Relaxed point defects in YHoLi2Te4 (P2/m)

Each is one defect in a periodic cell, named by the atoms that it adds and removes. Nearby atoms may have rearranged, and its site needn't be the most stable one. Unless it was free, the lattice is the bulk crystal's, which may come from another functional.

One Te vacancy (Ho8Li16Te31Y8, charge +2), loosely relaxed in r2SCAN+rVV10:
63
Lattice="1.3439 8.653 -7.3027 1.3439 -8.653 -7.3027 -14.2935 0 0.0062" pbc="T T T"
Te -6.482 0.001 -13.691
Ho -1.291 -0.001 -12.658
Te -3.193 -2.175 -11.795
Te -3.195 2.172 -11.795
Li -5.144 0.004 -10.999
Li -5.126 -4.324 -10.947
Li -5.129 4.32 -10.946
Li 1.778 -2.418 -10.832
Li 1.785 2.425 -10.838
Te -7.174 -2.089 -10.095
Te 0.186 0.001 -10.075
Te -7.171 2.087 -10.094
Te 0.039 -4.424 -10.017
Te 0.037 4.423 -10.019
Ho -8.988 -4.339 -9.217
Li -1.653 -2.157 -9.23
Li -1.655 2.161 -9.228
Ho -8.987 4.335 -9.217
Ho -8.897 -0.002 -8.807
Te -10.976 -2.153 -8.256
Te -3.812 -0.002 -8.313
Te -10.977 2.15 -8.253
Te -3.809 -4.366 -8.218
Te -3.808 4.361 -8.219
Te -10.955 -6.533 -8.111
Te -10.955 6.529 -8.111
Y -5.728 -2.191 -7.351
Y -5.808 -6.502 -7.287
Y 1.336 -4.334 -7.307
Y 1.318 -0.002 -7.288
Y -5.729 2.186 -7.348
Y 1.334 4.331 -7.307
Y -5.809 6.498 -7.289
Te -7.752 -4.28 -6.417
Te -0.647 -2.176 -6.424
Te -0.644 2.173 -6.424
Te -7.751 4.278 -6.416
Te -0.574 -6.536 -6.339
Te -0.577 6.533 -6.34
Te -7.65 -0.005 -6.246
Li -9.603 -6.149 -5.517
Ho -2.671 -0.001 -5.537
Li -9.606 6.146 -5.517
Ho -2.618 -4.338 -5.397
Li -9.938 -2.192 -5.364
Li -9.942 2.189 -5.36
Ho -2.617 4.333 -5.397
Te -11.698 -4.39 -4.559
Te -11.694 -0.003 -4.564
Te -11.702 4.387 -4.556
Te -4.522 -2.164 -4.548
Te -4.522 2.159 -4.548
Li -13.587 -2.192 -3.683
Li -13.585 2.189 -3.679
Li -6.405 -0.001 -3.531
Te -1.326 0.001 -2.877
Te -8.411 -2.178 -2.792
Te -8.411 2.177 -2.79
Li -3.141 -2.144 -1.867
Ho -10.309 -0.002 -1.94
Li -3.14 2.145 -1.864
Te -5.16 -0.002 -0.875
Y -0.147 -0.003 -0.318

One Ho vacancy (Ho7Li16Te32Y8, charge -3), loosely relaxed in r2SCAN+rVV10:
63
Lattice="1.3439 8.653 -7.3027 1.3439 -8.653 -7.3027 -14.2935 0 0.0062" pbc="T T T"
Y -11.549 0.001 -14.533
Te -6.427 0.003 -13.715
Ho -1.266 0.003 -12.691
Li -8.659 -2.072 -12.56
Li -8.656 2.07 -12.561
Te -10.386 0.002 -11.856
Te -3.175 -2.161 -11.817
Te -3.179 2.162 -11.817
Li -12.162 -2.07 -10.965
Li -12.158 2.077 -10.963
Li -5.261 -4.262 -10.865
Li -5.261 4.266 -10.867
Li -5.334 0.001 -10.844
Te -7.033 -2.19 -10.12
Te -7.031 2.193 -10.12
Te 0.092 4.317 -10.051
Te 0.09 -4.312 -10.049
Te 0.053 0.004 -10.033
Ho -8.962 -4.209 -9.224
Li -1.711 -2.168 -9.206
Li -1.714 2.178 -9.204
Ho -8.961 4.213 -9.226
Te -10.946 -6.479 -8.208
Te -3.82 -4.31 -8.181
Te -10.97 -2.156 -8.222
Te -3.816 0.002 -8.196
Te -10.966 2.16 -8.218
Te -3.82 4.316 -8.182
Te -10.945 6.484 -8.209
Y -5.808 -6.47 -7.306
Y -12.902 -4.295 -7.305
Y -5.892 -2.104 -7.34
Y -12.842 0.002 -7.347
Y -5.893 2.108 -7.338
Y -12.902 4.298 -7.306
Y -5.808 6.477 -7.305
Te -0.656 -6.485 -6.437
Te -7.777 -4.325 -6.407
Te -0.638 -2.144 -6.413
Te -0.639 2.148 -6.411
Te -7.774 4.329 -6.406
Te -0.659 6.488 -6.437
Te -7.739 0.001 -6.286
Li -9.84 -2.086 -5.515
Li -9.848 2.093 -5.51
Ho -2.612 -4.319 -5.39
Ho -2.63 0.002 -5.373
Ho -2.612 4.322 -5.389
Te -11.681 -4.292 -4.568
Te -11.699 0.001 -4.559
Te -11.685 4.295 -4.564
Te -4.526 -2.182 -4.509
Te -4.526 2.183 -4.509
Li -6.496 0.002 -3.76
Li -13.616 -2.165 -3.638
Li -13.618 2.167 -3.638
Te -8.435 -2.159 -2.773
Te -8.437 2.163 -2.775
Te -1.25 0.002 -2.746
Li -3.022 -2.176 -1.94
Ho -10.335 0.002 -1.906
Li -3.022 2.184 -1.938
Te -5.173 0.004 -0.897

One Y vacancy (Ho8Li16Te32Y7, charge -3), loosely relaxed in r2SCAN+rVV10:
63
Lattice="1.3439 8.653 -7.3027 1.3439 -8.653 -7.3027 -14.2935 0 0.0062" pbc="T T T"
Te -6.426 0.002 -13.697
Li -8.717 -2.089 -12.686
Ho -1.167 0 -12.748
Li -8.709 2.086 -12.69
Te -10.379 0.002 -11.851
Te -3.181 -2.14 -11.817
Te -3.18 2.142 -11.82
Li -12.217 -2.072 -11.051
Li -12.217 2.079 -11.047
Li -5.151 0.002 -10.922
Te -7.072 -2.174 -10.103
Te -7.07 2.177 -10.101
Te 0.095 -4.303 -10.046
Te 0.074 0.003 -10.037
Te 0.087 4.307 -10.047
Ho -9.024 0.002 -9.282
Ho -9.027 -4.369 -9.202
Li -1.686 -2.164 -9.21
Li -1.689 2.169 -9.21
Ho -9.028 4.371 -9.202
Te -10.959 -6.496 -8.19
Te -3.842 -4.318 -8.212
Te -10.963 -2.174 -8.166
Te -3.831 0.003 -8.215
Te -10.963 2.176 -8.166
Te -3.842 4.32 -8.211
Te -10.956 6.498 -8.191
Y -5.805 -6.486 -7.304
Y 1.342 -4.436 -7.304
Y -5.805 -2.157 -7.304
Y 1.345 0 -7.308
Y -5.806 2.16 -7.304
Y 1.344 4.439 -7.306
Y -5.805 6.488 -7.303
Te -0.647 -6.5 -6.415
Te -7.766 -4.319 -6.396
Te -0.644 -2.171 -6.438
Te -7.772 0.002 -6.389
Te -0.643 2.172 -6.442
Te -7.765 4.321 -6.395
Te -0.646 6.5 -6.414
Ho -2.577 -4.37 -5.405
Li -9.919 -2.167 -5.398
Li -9.919 2.168 -5.397
Ho -2.576 4.373 -5.403
Ho -2.579 0 -5.321
Te -11.696 -4.303 -4.56
Te -11.679 0.001 -4.574
Te -11.701 4.307 -4.554
Te -4.534 -2.172 -4.505
Te -4.533 2.172 -4.506
Li -6.474 -4.325 -3.652
Li -6.457 0 -3.68
Li -6.474 4.326 -3.652
Li 0.608 -2.08 -3.56
Li 0.614 2.081 -3.562
Te -8.425 -2.143 -2.79
Te -1.227 0.003 -2.761
Te -8.424 2.147 -2.788
Li -2.894 -2.076 -1.916
Ho -10.437 0 -1.86
Li -2.887 2.091 -1.922
Te -5.182 0.003 -0.908

One interstitial Ho atom (Ho9Li16Te32Y8, charge +3), relaxed in r2SCAN+rVV10:
65
Lattice="1.3439 8.653 -7.3027 1.3439 -8.653 -7.3027 -14.2935 0 0.0062" pbc="T T T"
Te -6.408 0.046 -13.714
Ho -1.208 -0.068 -12.791
Te -10.166 -0.028 -11.989
Te -3.112 -2.159 -11.818
Te -2.983 2.163 -11.754
Li -12.101 -2.347 -11.065
Ho -12.04 2.162 -11.1
Li -5.11 -0.059 -10.993
Te 0.16 -4.354 -10.152
Te 0.378 -0.146 -10.216
Te 0.376 4.472 -10.215
Te -6.996 -2.202 -10.138
Te -6.968 2.163 -10.11
Li -0.745 2.165 -9.737
Ho -8.905 -4.349 -9.265
Ho -8.834 -0.043 -9.258
Ho -8.836 4.367 -9.26
Li -1.723 -2.309 -9.231
Li -3.114 2.163 -9.01
Te -10.9 -6.49 -8.279
Te -10.863 -2.155 -8.28
Te -10.847 2.16 -8.275
Te -10.862 6.488 -8.28
Te -3.768 -4.344 -8.222
Te -3.894 -0.121 -8.201
Te -3.899 4.449 -8.205
Y -12.859 -4.287 -7.462
Y -5.737 -6.49 -7.295
Y -5.819 -2.239 -7.273
Y -12.856 -0.016 -7.316
Y -12.855 4.34 -7.317
Y -5.82 6.56 -7.276
Y -5.855 2.163 -7.245
Te -0.736 2.16 -6.862
Te -0.552 -6.496 -6.508
Te -0.561 -2.139 -6.513
Te -0.558 6.471 -6.511
Te -7.753 -4.383 -6.41
Te -7.774 -0.018 -6.413
Te -7.772 4.344 -6.415
Li -9.684 -6.494 -5.518
Ho -2.551 -4.257 -5.491
Li -9.748 -2.039 -5.499
Ho -2.57 0 -5.465
Ho -2.569 4.323 -5.465
Li -9.747 6.361 -5.499
Li -9.691 2.163 -5.36
Te -11.516 -4.3 -4.686
Te -11.604 0.066 -4.637
Te -11.604 4.258 -4.636
Te -4.454 -2.171 -4.512
Te -4.463 2.16 -4.536
Li -13.446 -1.982 -3.763
Li -6.457 -4.266 -3.692
Li -6.401 0.012 -3.661
Li -13.527 2.162 -3.658
Li -6.4 4.31 -3.659
Te -1.182 0.024 -2.854
Te -8.339 -2.122 -2.833
Te -8.304 2.162 -2.798
Li -2.995 2.161 -2.061
Ho -10.248 0.023 -1.964
Li -3.064 -2.019 -1.928
Te -5.11 0.014 -0.919
Y -14.202 -0.039 -0.164

One interstitial Ho atom (Ho9Li16Te32Y8, charge +2, atomic moments summing to 0.5 μB), relaxed in r2SCAN+rVV10:
65
Lattice="1.3439 8.653 -7.3027 1.3439 -8.653 -7.3027 -14.2935 0 0.0062" pbc="T T T"
Te -6.406 0.047 -13.698
Ho -1.171 -0.063 -12.825
Te -10.165 -0.026 -11.98
Te -3.097 -2.153 -11.833
Te -2.973 2.164 -11.767
Li -12.101 -2.339 -11.064
Ho -12.037 2.161 -11.103
Li -5.115 -0.067 -10.993
Te 0.163 -4.355 -10.152
Te 0.373 -0.145 -10.218
Te 0.374 4.471 -10.22
Te -7.003 -2.203 -10.127
Te -6.974 2.163 -10.101
Li -0.748 2.165 -9.74
Ho -8.943 -4.349 -9.241
Li -1.722 -2.313 -9.24
Ho -8.866 -0.044 -9.232
Ho -8.867 4.369 -9.233
Li -3.127 2.159 -9.034
Te -10.9 -6.49 -8.27
Te -10.867 -2.154 -8.271
Te -10.845 2.161 -8.273
Te -10.867 6.483 -8.271
Te -3.77 -4.346 -8.236
Te -3.891 -0.128 -8.219
Te -3.894 4.447 -8.218
Y -12.862 -4.293 -7.453
Y -5.738 -6.492 -7.298
Y -5.817 -2.24 -7.278
Y -12.857 -0.009 -7.319
Y -12.856 4.334 -7.319
Y -5.817 6.562 -7.28
Y -5.852 2.162 -7.248
Te -0.735 2.163 -6.86
Te -0.556 -6.491 -6.508
Te -0.558 -2.141 -6.518
Te -0.558 6.469 -6.515
Te -7.75 -4.379 -6.395
Te -7.767 -0.02 -6.401
Te -7.77 4.343 -6.4
Li -9.69 -6.491 -5.505
Ho -2.514 -4.262 -5.524
Li -9.747 -2.037 -5.49
Ho -2.532 0.005 -5.493
Ho -2.532 4.319 -5.491
Li -9.747 6.36 -5.489
Li -9.701 2.161 -5.347
Te -11.516 -4.299 -4.676
Te -11.608 0.063 -4.631
Te -4.455 2.16 -4.551
Te -11.608 4.26 -4.631
Te -4.44 -2.175 -4.53
Li -13.445 -1.989 -3.763
Li -6.461 -4.258 -3.69
Li -6.399 0.012 -3.662
Li -6.398 4.313 -3.66
Li -13.517 2.162 -3.648
Te -1.181 0.026 -2.855
Te -8.346 -2.121 -2.826
Te -8.314 2.164 -2.786
Li -2.999 2.162 -2.07
Li -3.063 -2.017 -1.938
Ho -10.285 0.021 -1.939
Te -5.11 0.018 -0.936
Y -14.207 -0.034 -0.153

One interstitial Y atom (Ho8Li16Te32Y9, charge +3), loosely relaxed in r2SCAN+rVV10:
65
Lattice="1.3439 8.653 -7.3027 1.3439 -8.653 -7.3027 -14.2935 0 0.0062" pbc="T T T"
Te -6.442 -0.092 -13.721
Ho -1.443 -0.044 -12.692
Te -3.304 -2.193 -11.809
Te -10.581 -0.119 -11.777
Li -9.331 2.163 -11.818
Te -3.293 2.16 -11.802
Li -5.181 -0.01 -10.952
Li 1.839 -2.311 -10.883
Y 1.779 2.162 -10.88
Te -7.222 2.161 -10.152
Te -7.153 -2.146 -10.127
Te -0.039 -4.362 -10.016
Te -0.102 -0.041 -9.974
Te -0.097 4.363 -9.976
Ho -9.052 -4.3 -9.229
Li -1.917 -2.29 -9.132
Ho -9.039 -0.062 -9.135
Li -1.93 2.178 -9.101
Ho -9.039 4.38 -9.136
Te -3.877 -4.322 -8.211
Te -11.063 -2.175 -8.153
Te -3.884 0.035 -8.221
Te -3.887 4.289 -8.222
Te -11.061 6.5 -8.154
Te -11.048 -6.493 -8.129
Te -11.053 2.158 -8.146
Y -5.83 -2.114 -7.353
Y -5.828 6.439 -7.352
Y -5.799 -6.49 -7.337
Y 1.217 -4.301 -7.348
Y -5.894 2.158 -7.321
Y 1.229 -0.03 -7.203
Y 1.228 4.35 -7.206
Li -8.986 -6.494 -6.454
Te -0.783 -6.49 -6.404
Te -7.789 -4.238 -6.415
Te -0.759 -2.17 -6.367
Te -7.859 0.005 -6.395
Te -0.737 2.158 -6.369
Te -7.853 4.319 -6.39
Te -0.759 6.49 -6.368
Ho -2.786 -4.289 -5.388
Li -9.887 -2.031 -5.435
Ho -2.729 0.014 -5.379
Ho -2.728 4.31 -5.376
Li -9.883 6.353 -5.436
Li -9.955 2.161 -5.259
Te -11.926 -4.213 -4.478
Te -4.644 -2.139 -4.503
Te -11.778 0.006 -4.53
Te -4.662 2.16 -4.522
Te -11.778 4.319 -4.535
Li -6.525 -4.321 -3.652
Li -6.574 0.014 -3.655
Li 0.572 2.164 -3.684
Li 0.499 -2.017 -3.584
Li -6.573 4.309 -3.649
Te -8.494 -2.181 -2.827
Te -8.503 2.16 -2.774
Te -1.383 0.035 -2.721
Li -3.251 2.163 -1.981
Ho -10.395 -0.03 -1.927
Li -3.256 -2.038 -1.83
Te -5.219 -0.008 -0.915
Y -0.13 -0.03 -0.045

One interstitial Y atom (Ho8Li16Te32Y9, charge +2, atomic moments summing to 0.5 μB), relaxed in r2SCAN+rVV10:
65
Lattice="1.3439 8.653 -7.3027 1.3439 -8.653 -7.3027 -14.2935 0 0.0062" pbc="T T T"
Te -6.442 -0.089 -13.703
Ho -1.414 -0.046 -12.717
Te -3.294 -2.193 -11.816
Te -10.578 -0.118 -11.773
Li -9.324 2.161 -11.807
Te -3.283 2.162 -11.815
Li -5.182 -0.012 -10.952
Li 1.84 -2.313 -10.886
Y 1.783 2.161 -10.879
Te -7.169 -2.144 -10.113
Te -7.227 2.162 -10.135
Te -0.036 -4.364 -10.024
Te -0.098 -0.041 -9.98
Te -0.098 4.362 -9.984
Ho -9.091 -4.3 -9.199
Li -1.912 -2.289 -9.144
Ho -9.081 -0.058 -9.106
Li -1.925 2.17 -9.122
Ho -9.081 4.38 -9.105
Te -3.884 -4.321 -8.23
Te -11.064 -2.174 -8.153
Te -3.888 0.031 -8.235
Te -3.892 4.29 -8.238
Te -11.064 6.503 -8.152
Te -11.045 -6.494 -8.125
Te -11.055 2.159 -8.146
Y -5.798 -6.49 -7.33
Y 1.221 -4.301 -7.345
Y -5.828 -2.111 -7.346
Y -5.886 2.16 -7.316
Y -5.827 6.433 -7.346
Y 1.237 -0.032 -7.21
Y 1.236 4.352 -7.212
Li -8.988 -6.491 -6.452
Te -0.783 -6.492 -6.405
Te -7.787 -4.238 -6.4
Te -0.758 -2.169 -6.373
Te -7.86 0.007 -6.378
Te -0.731 2.157 -6.379
Te -7.857 4.313 -6.379
Te -0.758 6.493 -6.373
Ho -2.758 -4.283 -5.418
Li -9.891 -2.029 -5.425
Ho -2.697 0.014 -5.404
Ho -2.697 4.306 -5.406
Li -9.888 6.351 -5.426
Li -9.958 2.161 -5.255
Te -11.921 -4.214 -4.472
Te -4.637 -2.139 -4.512
Te -11.777 0.007 -4.528
Te -4.655 2.159 -4.533
Te -11.776 4.318 -4.529
Li -6.527 -4.318 -3.652
Li -6.57 0.012 -3.655
Li 0.569 2.163 -3.681
Li -6.571 4.31 -3.655
Li 0.499 -2.014 -3.586
Te -8.51 -2.183 -2.81
Te -8.512 2.16 -2.76
Te -1.38 0.035 -2.721
Li -3.247 2.163 -1.998
Ho -10.434 -0.031 -1.898
Li -3.253 -2.04 -1.843
Te -5.223 -0.009 -0.926
Y -0.124 -0.029 -0.042

Te in place of one Li atom (Ho8Li15Te33Y8, charge +1), loosely relaxed in r2SCAN+rVV10:
64
Lattice="1.3439 8.653 -7.3027 1.3439 -8.653 -7.3027 -14.2935 0 0.0062" pbc="T T T"
Te -6.479 -0.026 -13.671
Ho -1.249 -0.005 -12.828
Li -8.632 2.165 -12.654
Te -3.128 -2.139 -11.828
Te -3.12 2.148 -11.828
Te -10.515 0.118 -11.747
Li -12.244 -2.171 -10.99
Li -5.104 -0.019 -10.972
Te 1.562 2.341 -10.654
Te 0.136 -4.226 -10.104
Te -7.073 -2.16 -10.112
Te -7.042 2.157 -10.116
Te -0.045 -0.015 -9.998
Te -0.168 4.486 -9.99
Ho -8.989 -4.325 -9.242
Ho -8.946 0.005 -9.173
Li -1.953 -2.474 -9.095
Li -1.995 2.15 -9.066
Ho -8.934 4.294 -9.145
Te -10.94 -6.5 -8.175
Te -3.898 -4.368 -8.237
Te -10.944 -2.17 -8.164
Te -3.815 -0.031 -8.221
Te -3.821 4.339 -8.218
Te -10.944 6.466 -8.168
Te -10.601 2.111 -7.684
Y -12.845 4.199 -7.407
Y 1.351 -4.349 -7.348
Y -5.808 -2.187 -7.301
Y -12.852 0.029 -7.289
Y -5.775 2.152 -7.306
Y -5.811 6.49 -7.294
Y -5.889 -6.487 -7.234
Te -0.757 -6.517 -6.846
Te -0.612 -2.176 -6.461
Te -0.604 6.472 -6.476
Te -7.832 -4.312 -6.386
Te -7.691 -0.033 -6.369
Te -0.612 2.146 -6.445
Te -7.697 4.335 -6.361
Ho -2.587 -4.372 -5.527
Li -9.779 -2.009 -5.427
Ho -2.597 -0.03 -5.415
Ho -2.582 4.341 -5.427
Li -9.845 6.385 -5.403
Li -9.938 2.16 -5.058
Te -11.726 4.367 -4.559
Te -11.842 -4.369 -4.451
Te -4.474 -2.209 -4.53
Te -11.704 -0.049 -4.514
Te -4.482 2.158 -4.526
Li -6.446 -4.318 -3.675
Li -13.587 -2.104 -3.676
Li -6.45 -0.036 -3.709
Li -6.453 4.342 -3.694
Li -13.604 2.178 -3.646
Te -8.419 -2.189 -2.8
Te -1.192 -0.071 -2.807
Te -8.397 2.152 -2.754
Li -2.84 2.165 -2.212
Ho -10.317 -0.022 -1.898
Li -3.317 -1.764 -1.787
Te -5.26 0.036 -0.934
Y -14.278 -0.009 -0.007

Te in place of one Li atom (Ho8Li15Te33Y8, charge +3), loosely relaxed in r2SCAN+rVV10:
64
Lattice="1.3439 8.653 -7.3027 1.3439 -8.653 -7.3027 -14.2935 0 0.0062" pbc="T T T"
Te -6.468 -0.036 -13.68
Ho -1.37 -0.038 -12.716
Te -10.367 0.02 -11.862
Te -3.199 -2.185 -11.79
Te -3.191 2.164 -11.771
Li -12.272 -2.261 -10.951
Li -5.131 0.004 -10.955
Te -12.273 2.164 -10.949
Te -7.062 -2.184 -10.119
Te 0.12 0.012 -10.052
Te -7.068 2.167 -10.138
Te 0.028 -4.339 -10.042
Te 0.108 4.304 -10.048
Ho -8.968 -4.338 -9.192
Ho -8.892 -0.037 -9.191
Ho -8.895 4.359 -9.191
Li -1.941 -2.392 -9.092
Li -1.814 2.16 -9.139
Te -10.969 2.161 -8.258
Te -10.965 -6.492 -8.203
Te -3.849 -4.384 -8.187
Te -10.949 -2.15 -8.194
Te -3.792 -0.035 -8.232
Te -3.794 4.354 -8.233
Te -10.949 6.474 -8.197
Y 1.352 -4.297 -7.41
Y -5.738 2.16 -7.379
Y -5.802 -2.167 -7.302
Y -5.801 6.485 -7.301
Y -5.869 -6.491 -7.225
Y -12.952 -0.034 -7.194
Y -12.956 4.357 -7.195
Te -7.812 -4.297 -6.373
Te -0.655 -2.178 -6.412
Te -7.756 0.05 -6.417
Te -0.643 2.156 -6.405
Te -7.758 4.271 -6.417
Te -0.656 6.503 -6.415
Te -0.637 -6.491 -6.347
Li -9.791 -6.484 -5.469
Li -9.664 -1.94 -5.517
Li -9.672 6.263 -5.513
Ho -2.714 -4.288 -5.414
Ho -2.64 0.003 -5.413
Ho -2.638 4.318 -5.414
Li -9.761 2.162 -5.21
Te -11.723 -4.339 -4.555
Te -11.63 0.009 -4.568
Te -4.558 2.16 -4.559
Te -11.634 4.308 -4.561
Te -4.542 -2.146 -4.49
Li -6.472 -4.332 -3.652
Li 0.671 -2.062 -3.657
Li -6.473 0.022 -3.653
Li 0.673 2.162 -3.656
Li -6.473 4.299 -3.652
Te -8.404 -2.145 -2.814
Te -1.315 0.013 -2.744
Te -8.386 2.162 -2.744
Li -3.184 2.163 -2.095
Ho -10.312 0.008 -1.893
Li -3.278 -1.939 -1.792
Te -5.192 0.049 -0.888
Y 0.008 -0.035 -0.111

Te in place of one Li atom (Ho8Li15Te33Y8, charge -1), loosely relaxed in r2SCAN+rVV10:
64
Lattice="1.3439 8.653 -7.3027 1.3439 -8.653 -7.3027 -14.2935 0 0.0062" pbc="T T T"
Te -6.415 -0.04 -13.722
Ho -1.24 -0.042 -12.704
Te -10.217 2.713 -11.95
Te -10.317 -0.447 -11.878
Te -3.162 -2.203 -11.809
Te -3.145 2.135 -11.813
Li -5.125 -0.038 -10.996
Li -5.138 4.282 -10.984
Li 1.933 -2.283 -10.921
Li 1.659 2.068 -10.781
Te -7.005 -2.218 -10.116
Te -6.922 2.091 -10.096
Te 0.06 -0.073 -10.015
Te 0.089 4.29 -10.032
Te 0.115 -4.352 -9.949
Ho -8.985 4.22 -9.501
Ho -8.909 -0.018 -9.283
Ho -8.949 -4.37 -9.212
Li -1.747 -2.222 -9.187
Li -1.751 2.127 -9.178
Te -10.966 -6.546 -8.397
Te -10.92 -2.182 -8.276
Te -3.807 -4.375 -8.213
Te -3.773 -0.035 -8.202
Te -10.912 2.107 -8.181
Te -3.748 4.321 -8.167
Te -10.917 6.456 -8.198
Y -5.814 -6.521 -7.282
Y -5.761 -2.204 -7.32
Y -12.895 -0.054 -7.294
Y -5.721 2.17 -7.329
Y -12.874 4.297 -7.292
Y -5.781 6.458 -7.313
Y -12.861 8.635 -7.292
Y -12.766 -4.424 -7.094
Te -0.676 -6.548 -6.464
Te -0.653 -2.2 -6.457
Te -7.693 0.012 -6.452
Te -7.779 4.286 -6.54
Te -7.776 -4.336 -6.406
Te -0.611 2.132 -6.429
Te -0.616 6.455 -6.436
Li -9.511 -1.896 -5.64
Li -9.759 2.275 -5.471
Li -9.714 6.339 -5.512
Ho -2.572 -4.362 -5.42
Ho -2.569 -0.044 -5.396
Ho -2.533 4.303 -5.307
Te -11.716 -3.094 -4.562
Te -11.595 0.236 -4.609
Te -11.636 4.3 -4.588
Te -4.491 -2.205 -4.516
Te -4.486 2.135 -4.514
Li 0.643 2.219 -3.665
Li -6.451 4.281 -3.696
Li -6.425 -0.038 -3.624
Li 0.293 -2.089 -3.44
Te -8.329 -2.183 -2.811
Te -8.351 2.138 -2.803
Te -1.314 0.016 -2.699
Li -3.093 -2.189 -1.874
Ho -10.274 -0.033 -1.912
Li -3.105 2.189 -1.898
Te -5.154 -0.02 -0.893

Te in place of one Li atom (Ho8Li15Te33Y8, charge +2, atomic moments summing to 0.6 μB), relaxed in r2SCAN+rVV10:
64
Lattice="1.3439 8.653 -7.3027 1.3439 -8.653 -7.3027 -14.2935 0 0.0062" pbc="T T T"
Te -6.468 -0.026 -13.664
Ho -1.331 -0.01 -12.754
Li -8.511 2.165 -12.72
Te -3.183 -2.162 -11.798
Te -10.375 0.022 -11.845
Te -3.182 2.161 -11.795
Li 2.013 -2.178 -10.953
Li -5.131 0.002 -10.955
Li -5.13 4.319 -10.952
Te 1.981 2.169 -10.944
Te 0.076 -4.284 -10.083
Te -7.081 -2.162 -10.098
Te 0.104 0.023 -10.05
Te -7.079 2.164 -10.107
Te 0.097 4.298 -10.042
Ho -8.971 -4.329 -9.173
Li -1.935 -2.413 -9.107
Ho -8.933 -0.01 -9.149
Li -1.836 2.158 -9.135
Ho -8.936 4.333 -9.148
Te -10.968 -6.489 -8.184
Te -3.882 -4.354 -8.213
Te -10.958 -2.156 -8.163
Te -3.807 -0.022 -8.228
Te -3.809 4.345 -8.23
Te -10.959 6.479 -8.167
Te -10.861 2.161 -7.966
Y 1.316 -4.32 -7.39
Y -5.812 -2.162 -7.295
Y -5.762 2.164 -7.338
Y -5.811 6.486 -7.296
Y -5.866 -6.489 -7.248
Y -12.927 -0.012 -7.192
Y -12.926 4.337 -7.189
Te -0.763 -6.493 -6.644
Te -7.813 -4.301 -6.359
Te -0.656 -2.173 -6.436
Te -7.741 0.028 -6.379
Te -0.642 2.161 -6.405
Te -7.744 4.3 -6.376
Te -0.656 6.498 -6.442
Ho -2.673 -4.32 -5.45
Li -9.709 -1.95 -5.476
Li -9.726 6.296 -5.468
Ho -2.635 -0.001 -5.417
Ho -2.635 4.326 -5.42
Li -9.909 2.165 -5.204
Te -11.728 -4.348 -4.539
Te -4.525 -2.171 -4.494
Te -11.685 -0.037 -4.507
Te -4.541 2.163 -4.527
Te -11.687 4.357 -4.505
Li 0.668 -2.137 -3.651
Li -6.481 0.005 -3.66
Li -6.482 4.316 -3.659
Li 0.664 2.166 -3.647
Te -8.425 -2.168 -2.796
Te -1.264 -0.037 -2.785
Te -8.415 2.162 -2.759
Li -3.023 2.167 -2.105
Ho -10.316 -0.001 -1.872
Li -3.276 -1.894 -1.808
Te -5.226 0.027 -0.913
Y -0.025 -0.01 -0.089

Te in place of one Ho atom (Ho7Li16Te33Y8, charge -1), loosely relaxed in r2SCAN+rVV10:
64
Lattice="1.3439 8.653 -7.3027 1.3439 -8.653 -7.3027 -14.2935 0 0.0062" pbc="T T T"
Te -6.448 0.03 -13.718
Ho -1.305 -0.032 -12.65
Li -8.657 2.129 -12.584
Te -3.199 -2.202 -11.823
Te -10.386 -0.076 -11.826
Te -3.197 2.181 -11.831
Li -5.096 0.216 -10.978
Li 1.943 -2.156 -10.903
Li -12.222 2.139 -10.825
Te -6.638 -2.204 -10.3
Te -6.94 2.364 -10.209
Te 0.025 -4.377 -10.025
Te 0.033 0.006 -10.014
Te 0.076 4.315 -10.024
Te -8.685 -0.686 -9.379
Ho -9.017 -3.911 -9.211
Li -1.698 -2.172 -9.191
Li -1.723 2.188 -9.196
Ho -8.958 4.26 -9.241
Te -10.939 -6.448 -8.176
Te -3.789 -4.354 -8.209
Te -3.772 0.02 -8.213
Te -10.947 2.17 -8.17
Te -3.794 4.381 -8.202
Te -10.953 6.496 -8.247
Te -11.3 -2.287 -8.034
Y -5.8 2.186 -7.444
Y -5.85 -6.438 -7.322
Y -5.71 -2.152 -7.297
Y -12.932 0.035 -7.301
Y -12.907 4.313 -7.299
Y -5.823 6.509 -7.331
Y 1.237 -4.453 -7.245
Te -7.775 -0.052 -6.573
Te -7.778 -4.222 -6.47
Te -0.685 -2.168 -6.379
Te -0.645 2.175 -6.376
Te -7.753 4.32 -6.42
Te -0.644 6.493 -6.393
Te -0.677 -6.591 -6.327
Li -9.934 6.485 -5.56
Ho -2.606 -4.332 -5.368
Li -10.029 -2.183 -5.393
Ho -2.586 -0.021 -5.39
Li -10.014 2.204 -5.407
Ho -2.608 4.321 -5.388
Te -4.545 2.102 -4.584
Te -11.742 -4.349 -4.521
Te -4.528 -2.155 -4.493
Te -11.732 0.032 -4.539
Te -11.691 4.408 -4.537
Li -6.324 4.016 -3.776
Li 0.647 -2.187 -3.662
Li -6.541 -4.212 -3.609
Li -13.627 2.188 -3.592
Li -6.484 0.052 -3.438
Te -8.441 -2.078 -2.817
Te -8.485 2.289 -2.807
Te -1.275 -0.01 -2.724
Li -3.026 -2.196 -1.87
Ho -10.342 0.081 -1.925
Li -3.07 2.129 -1.886
Te -5.186 0.034 -0.877
Y -14.251 -0.015 -0.016
